Relaxed structures from a DFT study of Li on Ti's site in Ti (P63/mmc)

They can include metastable forms and reference structures, such as a clean host or a free molecule. Learned potentials proposed many of the starting structures, and made any amorphous part.

A periodic cell (LiTi95), relaxed in PBEsol:
96
Lattice="11.6032 0 0 -5.8016 10.0487 0 0 0 13.7671" pbc="T T T"
Li 0.003 1.676 1.143
Ti 2.905 1.71 1.143
Ti 5.805 1.678 1.142
Ti 8.705 1.71 1.142
Ti -1.478 4.171 1.142
Ti 1.484 4.171 1.142
Ti 4.353 4.189 1.142
Ti 7.256 4.188 1.143
Ti -2.899 6.7 1.143
Ti 0.004 6.682 1.143
Ti 2.906 6.7 1.142
Ti 5.805 6.701 1.142
Ti -4.378 9.196 1.142
Ti -1.462 9.22 1.142
Ti 1.467 9.221 1.143
Ti 4.384 9.195 1.142
Ti 1.466 0.831 3.427
Ti 4.353 0.841 3.435
Ti 7.258 0.843 3.435
Ti 10.143 0.832 3.427
Ti 0.004 3.367 3.429
Ti 5.804 3.354 3.437
Ti -1.449 5.859 3.435
Ti 1.456 5.859 3.435
Ti 4.358 5.862 3.438
Ti 7.252 5.861 3.438
Ti -2.902 8.377 3.436
Ti 0.003 8.374 3.421
Ti 2.909 8.377 3.435
Ti 2.905 3.351 3.454
Ti 8.705 3.351 3.454
Ti 5.805 8.374 3.453
Ti 0.004 1.677 5.659
Ti 2.898 1.669 5.735
Ti 5.805 1.678 5.73
Ti 8.713 1.669 5.736
Ti -1.438 4.186 5.735
Ti 1.446 4.186 5.737
Ti 4.355 4.189 5.731
Ti 7.255 4.188 5.731
Ti -2.898 6.7 5.729
Ti 0.004 6.705 5.726
Ti 2.906 6.701 5.73
Ti 5.806 6.701 5.731
Ti -4.346 9.222 5.736
Ti -1.442 9.21 5.727
Ti 1.449 9.21 5.725
Ti 4.353 9.222 5.735
Ti 1.437 0.849 8.025
Ti 4.354 0.833 8.026
Ti 7.256 0.833 8.025
Ti 10.175 0.848 8.025
Ti 0.003 3.332 8.026
Ti 2.911 3.353 8.026
Ti 5.805 3.35 8.025
Ti 8.7 3.354 8.026
Ti -1.442 5.865 8.026
Ti 1.45 5.865 8.026
Ti 4.354 5.864 8.025
Ti 7.257 5.863 8.026
Ti -2.893 8.378 8.026
Ti 0.004 8.374 8.025
Ti 2.9 8.38 8.026
Ti 5.805 8.368 8.026
Ti 2.898 1.668 10.317
Ti 5.805 1.678 10.322
Ti 8.713 1.668 10.316
Ti -1.438 4.185 10.316
Ti 1.445 4.185 10.317
Ti 4.355 4.189 10.32
Ti 7.255 4.188 10.32
Ti -2.898 6.7 10.322
Ti 0.003 6.705 10.326
Ti 2.906 6.7 10.322
Ti 5.805 6.7 10.32
Ti -4.345 9.222 10.317
Ti -1.442 9.209 10.326
Ti 1.448 9.209 10.326
Ti 4.353 9.222 10.317
Ti 0.004 1.676 10.391
Ti 1.467 0.832 12.623
Ti 4.352 0.841 12.616
Ti 7.258 0.841 12.616
Ti 10.144 0.832 12.624
Ti 0.003 3.366 12.624
Ti 2.906 3.35 12.598
Ti 5.805 3.355 12.613
Ti 8.704 3.35 12.597
Ti -1.449 5.858 12.617
Ti 1.456 5.858 12.616
Ti 4.357 5.861 12.613
Ti 7.253 5.86 12.613
Ti -2.903 8.376 12.616
Ti 0.003 8.374 12.63
Ti 2.908 8.377 12.616
Ti 5.805 8.374 12.598
